Relaxed crystal structures

Mn2IrB2 (Cmmm), relaxed in r2SCAN:
{"group": "Cmmm", "cell": {"a": 2.987, "b": 11.044, "c": 3.008}, "sites": [["Ir", "2a", 0, 0, 0], ["B", "4i", 0, 0.2041, 0], ["Mn", "4j", 0, 0.3533, 0.5]]}

MnCo6Ir2 (P-31m), relaxed in r2SCAN:
{"group": "P-31m", "cell": {"a": 4.483, "c": 6.264}, "sites": [["Mn", "1a", 0, 0, 0], ["Ir", "2c", "1/3", "2/3", 0], ["Co", "6k", 0.3372, 0, 0.3443]]}

MnNi6Ir (Fm-3m), relaxed in r2SCAN:
{"group": "Fm-3m", "cell": {"a": 7.157}, "sites": [["Mn", "4a", 0, 0, 0], ["Ir", "4b", 0.5, 0.5, 0.5], ["Ni", "24d", 0, 0.25, 0.25]]}

Mn2IrB5 (P-3m1), relaxed in r2SCAN:
{"group": "P-3m1", "cell": {"a": 2.804, "c": 19.717}, "sites": [["B", "2d", "2/3", "1/3", 0.0179], ["Mn", "2d", "1/3", "2/3", 0.0875], ["B", "2d", "2/3", "1/3", 0.1572], ["B", "2d", "1/3", "2/3", 0.1929], ["Mn", "2d", "2/3", "1/3", 0.2627], ["B", "2d", "1/3", "2/3", 0.3274], ["B", "2d", "2/3", "1/3", 0.3665], ["Ir", "2d", "1/3", "2/3", 0.4392]]}

Mn5Ir4B24 (P2/m), relaxed in r2SCAN:
{"group": "P2/m", "cell": {"a": 4.624, "b": 2.943, "c": 19.739, "beta": 95.75}, "sites": [["Mn", "1a", 0, 0, 0], ["B", "2n", 0.3474, 0.5, 0.036], ["B", "2n", 0.7545, 0.5, 0.0495], ["B", "2m", 0.2705, 0, 0.0862], ["B", "2m", 0.8746, 0, 0.0996], ["Mn", "2n", 0.5583, 0.5, 0.1358], ["B", "2m", 0.2413, 0, 0.1719], ["B", "2m", 0.847, 0, 0.1849], ["B", "2n", 0.3626, 0.5, 0.2223], ["B", "2n", 0.7659, 0.5, 0.2346], ["Mn", "2m", 0.1144, 0, 0.272], ["B", "2n", 0.4495, 0.5, 0.3078], ["B", "2n", 0.8727, 0.5, 0.3191], ["B", "2m", 0.371, 0, 0.3653], ["B", "2m", -0.0198, 0, 0.371], ["Ir", "2n", 0.6782, 0.5, 0.4081], ["Ir", "2m", 0.234, 0, 0.4653]]}

MnFe5Ir2 (P4/mmm), relaxed in r2SCAN:
{"group": "P4/mmm", "cell": {"a": 2.93, "c": 11.939}, "sites": [["Mn", "1a", 0, 0, 0], ["Ir", "2h", 0.5, 0.5, 0.1413], ["Fe", "2g", 0, 0, 0.2661], ["Fe", "2h", 0.5, 0.5, 0.3845], ["Fe", "1b", 0, 0, 0.5]]}

Mn2FeNi6Ir3 (P-3m1), relaxed in r2SCAN:
{"group": "P-3m1", "cell": {"a": 5.203, "c": 6.257}, "sites": [["Fe", "1a", 0, 0, 0], ["Ir", "3e", 0.5, 0, 0], ["Mn", "2d", "1/3", "2/3", 0.3428], ["Ni", "6i", 0.8369, 0.1631, 0.3386]]}
